Relaxed structures: Fm-3m SrTe(100) on Pn-3m Ag2O(100)

5 cells of SrTe(100) on 5 of Ag2O(100), with [03-1] along [012]; the film is strained by +0.1% and +0.1% in the plane and +0.2% along its normal. The learned potential PET-MAD placed the film on the substrate, for up to three pairs of terminations. DFT then relaxed up to 6 Å on each side of the interface, with the rest of the substrate held and the rest of the film rigid, and the same atoms of each slab alone.

The interface (100 Ag, 50 O, 30 Sr and 30 Te atoms), relaxed in r2SCAN+rVV10:
210
Lattice="4.7286 9.4571 0 -9.4571 4.7286 0 0 0 53.76" pbc="T T F"
Ag -1.149 1.167 6.501
Ag -5.878 5.896 6.501
Ag -1.149 5.896 6.501
Ag -5.878 10.624 6.501
Ag -1.149 10.625 6.501
O -2.673 2.689 6.728
O -7.402 7.417 6.728
O -2.673 7.417 6.728
O 2.056 7.417 6.728
O -2.673 12.146 6.728
Ag -6.111 3.624 7.999
Ag -1.382 3.624 7.999
Ag -8.336 6.126 7.999
Ag -3.608 6.126 7.999
Ag 1.121 6.126 7.999
Ag -6.111 8.352 7.999
Ag -1.382 8.352 7.999
Ag 3.346 8.352 7.999
Ag -3.608 10.854 7.999
Ag 1.121 10.854 7.999
O 0.004 0.011 9.088
O -4.724 4.739 9.088
O 0.004 4.74 9.088
O -4.724 9.468 9.088
O 0.004 9.468 9.088
Ag -1.169 1.176 10.319
Ag -3.551 3.559 10.303
Ag 1.177 3.559 10.303
Ag -5.897 5.904 10.319
Ag -1.169 5.904 10.319
Ag -3.551 8.288 10.303
Ag 1.177 8.288 10.303
Ag -5.897 10.633 10.319
Ag -1.169 10.633 10.319
Ag -3.551 13.016 10.303
O -2.364 2.364 11.498
O -7.093 7.093 11.498
O -2.364 7.093 11.498
O 2.364 7.093 11.498
O -2.364 11.821 11.498
Ag -5.911 3.546 12.68
Ag -1.182 3.546 12.68
Ag -8.275 5.911 12.68
Ag -3.546 5.911 12.68
Ag 1.182 5.911 12.68
Ag -5.911 8.275 12.68
Ag -1.182 8.275 12.68
Ag 3.546 8.275 12.68
Ag -3.546 10.639 12.68
Ag 1.182 10.639 12.68
O 0 0 13.862
O -4.729 4.729 13.862
O 0 4.729 13.862
O -4.729 9.457 13.862
O 0 9.457 13.862
Ag -1.182 1.182 15.044
Ag -3.546 3.546 15.044
Ag 1.182 3.546 15.044
Ag -5.911 5.911 15.044
Ag -1.182 5.911 15.044
Ag -3.546 8.275 15.044
Ag 1.182 8.275 15.044
Ag -5.911 10.639 15.044
Ag -1.182 10.639 15.044
Ag -3.546 13.004 15.044
O -2.364 2.364 16.226
O -7.093 7.093 16.226
O -2.364 7.093 16.226
O 2.364 7.093 16.226
O -2.364 11.821 16.226
Ag -5.911 3.546 17.409
Ag -1.182 3.546 17.409
Ag -8.275 5.911 17.409
Ag -3.546 5.911 17.409
Ag 1.182 5.911 17.409
Ag -5.911 8.275 17.409
Ag -1.182 8.275 17.409
Ag 3.546 8.275 17.409
Ag -3.546 10.639 17.409
Ag 1.182 10.639 17.409
O 0 0 18.591
O -4.729 4.729 18.591
O 0 4.729 18.591
O -4.729 9.457 18.591
O 0 9.457 18.591
Ag -1.182 1.182 19.773
Ag -3.546 3.546 19.773
Ag 1.182 3.546 19.773
Ag -5.911 5.911 19.773
Ag -1.182 5.911 19.773
Ag -3.546 8.275 19.773
Ag 1.182 8.275 19.773
Ag -5.911 10.639 19.773
Ag -1.182 10.639 19.773
Ag -3.546 13.004 19.773
O -2.364 2.364 20.955
O -7.093 7.093 20.955
O -2.364 7.093 20.955
O 2.364 7.093 20.955
O -2.364 11.821 20.955
Ag -5.911 3.546 22.137
Ag -1.182 3.546 22.137
Ag -8.275 5.911 22.137
Ag -3.546 5.911 22.137
Ag 1.182 5.911 22.137
Ag -5.911 8.275 22.137
Ag -1.182 8.275 22.137
Ag 3.546 8.275 22.137
Ag -3.546 10.639 22.137
Ag 1.182 10.639 22.137
O 0 0 23.319
O -4.729 4.729 23.319
O 0 4.729 23.319
O -4.729 9.457 23.319
O 0 9.457 23.319
Ag -6.093 10.897 24.231
Ag -3.441 8.144 24.283
Ag -6.16 5.772 24.385
Ag -0.755 10.982 24.444
Ag -3.322 13.069 24.396
Ag 0.857 3.246 24.467
Ag -1.161 5.881 24.536
Ag -1.217 1.146 24.646
Ag -3.42 3.684 24.628
Ag 1.188 8.367 24.556
O -1.753 12.302 25.632
O -7.601 6.61 25.663
O -2.273 7.126 25.691
O 2.269 7.238 25.841
Ag -6.115 8.16 25.821
Ag -3.173 10.619 25.764
O -2.276 2.469 25.946
O -5.06 9.871 26.236
Ag 1.439 5.562 26.788
Ag -1.257 8.565 26.754
Ag -5.602 4.288 26.91
Ag -5.392 12.36 26.9
Ag -8.345 5.075 26.952
Ag -3.8 6.545 26.951
Ag -0.734 3.338 27.079
Ag 0.959 10.984 27.071
Ag 1.477 8.218 27.88
O 0.864 4.133 28.14
O -0.456 9.844 28.142
Ag -4.637 9.384 28.206
Ag -2.075 11.449 28.191
O -3.823 12.817 28.179
O -5.242 5.884 28.263
Ag -7.05 7.227 28.277
Ag -3.227 4.138 28.439
Sr 1.501 4.965 30.283
Sr -1.126 8.919 30.29
Te -1.761 5.5 30.4
Te 2.119 8.284 30.522
Sr -4.029 12.656 30.482
Te -5.299 2.768 30.558
Sr -5.031 6.048 30.609
Sr -2.071 2.109 30.695
Te -8.333 6.423 30.705
Te -4.468 9.319 30.758
Te 1.59 5.024 33.844
Te -1.228 8.808 33.817
Te -2.177 2.17 33.929
Sr -1.704 5.506 33.859
Sr 2.061 8.296 33.909
Sr -0.769 12.117 33.905
Te -4.075 12.593 33.911
Te -4.997 5.973 33.956
Sr -8.299 6.448 33.956
Sr -4.547 9.291 33.986
Sr -2.177 2.185 37.238
Sr 1.606 5.022 37.238
Te -1.704 5.495 37.238
Sr -5.014 5.968 37.238
Te -8.324 6.441 37.238
Te 2.079 8.332 37.238
Sr -1.231 8.805 37.238
Te -4.541 9.278 37.238
Te -0.758 12.115 37.238
Sr -4.068 12.588 37.238
Te -2.177 2.185 40.585
Te 1.606 5.022 40.585
Sr -1.704 5.495 40.585
Te -5.014 5.968 40.585
Sr -8.324 6.441 40.585
Sr 2.079 8.332 40.585
Te -1.231 8.805 40.585
Sr -4.541 9.278 40.585
Sr -0.758 12.115 40.585
Te -4.068 12.588 40.585
Sr -2.169 2.188 43.934
Sr 1.614 5.026 43.934
Te -1.698 5.498 43.89
Sr -5.006 5.971 43.934
Te -8.318 6.444 43.89
Te 2.085 8.336 43.89
Sr -1.223 8.809 43.934
Te -4.535 9.281 43.89
Te -0.752 12.119 43.89
Sr -4.06 12.591 43.934
Sr -1.697 5.498 47.146
Sr -8.317 6.443 47.146
Sr 2.086 8.335 47.146
Sr -4.534 9.28 47.146
Sr -0.752 12.118 47.146
Te -2.171 2.189 47.273
Te 1.612 5.026 47.273
Te -5.008 5.972 47.273
Te -1.225 8.809 47.273
Te -4.062 12.592 47.273

The strained slab of Fm-3m SrTe(100) alone (30 Sr and 30 Te atoms), relaxed in r2SCAN+rVV10:
60
Lattice="4.7286 9.4571 0 -9.4571 4.7286 0 0 0 30.24" pbc="T T F"
Te -1.714 5.492 6.759
Te -8.334 6.438 6.759
Te 2.069 8.329 6.759
Te -4.551 9.275 6.759
Te -0.768 12.112 6.759
Sr -2.186 2.18 6.886
Sr 1.597 5.017 6.886
Sr -5.023 5.963 6.886
Sr -1.24 8.8 6.886
Sr -4.078 12.583 6.886
Te -2.189 2.181 10.141
Te 1.594 5.018 10.141
Sr -1.716 5.489 10.098
Te -5.026 5.963 10.141
Sr -8.336 6.435 10.098
Sr 2.067 8.326 10.098
Te -1.243 8.8 10.141
Sr -4.553 9.272 10.098
Sr -0.77 12.109 10.098
Te -4.08 12.583 10.141
Sr -2.193 2.178 13.446
Sr 1.59 5.015 13.446
Te -1.72 5.488 13.446
Sr -5.03 5.961 13.446
Te -8.34 6.434 13.446
Te 2.063 8.325 13.446
Sr -1.247 8.798 13.446
Te -4.557 9.271 13.446
Te -0.774 12.108 13.446
Sr -4.084 12.581 13.446
Te -2.193 2.178 16.793
Te 1.59 5.015 16.793
Sr -1.72 5.488 16.793
Te -5.03 5.961 16.793
Sr -8.34 6.434 16.793
Sr 2.063 8.325 16.793
Te -1.247 8.798 16.793
Sr -4.557 9.271 16.793
Sr -0.774 12.108 16.793
Te -4.084 12.581 16.793
Sr -2.184 2.182 20.142
Sr 1.598 5.019 20.142
Te -1.714 5.492 20.098
Sr -5.022 5.965 20.142
Te -8.334 6.438 20.098
Te 2.069 8.329 20.098
Sr -1.239 8.802 20.142
Te -4.551 9.275 20.098
Te -0.768 12.112 20.098
Sr -4.076 12.585 20.142
Sr -1.713 5.491 23.354
Sr -8.333 6.436 23.354
Sr 2.07 8.328 23.354
Sr -4.55 9.274 23.354
Sr -0.767 12.111 23.354
Te -2.186 2.182 23.481
Te 1.597 5.019 23.481
Te -5.023 5.965 23.481
Te -1.24 8.802 23.481
Te -4.077 12.585 23.481
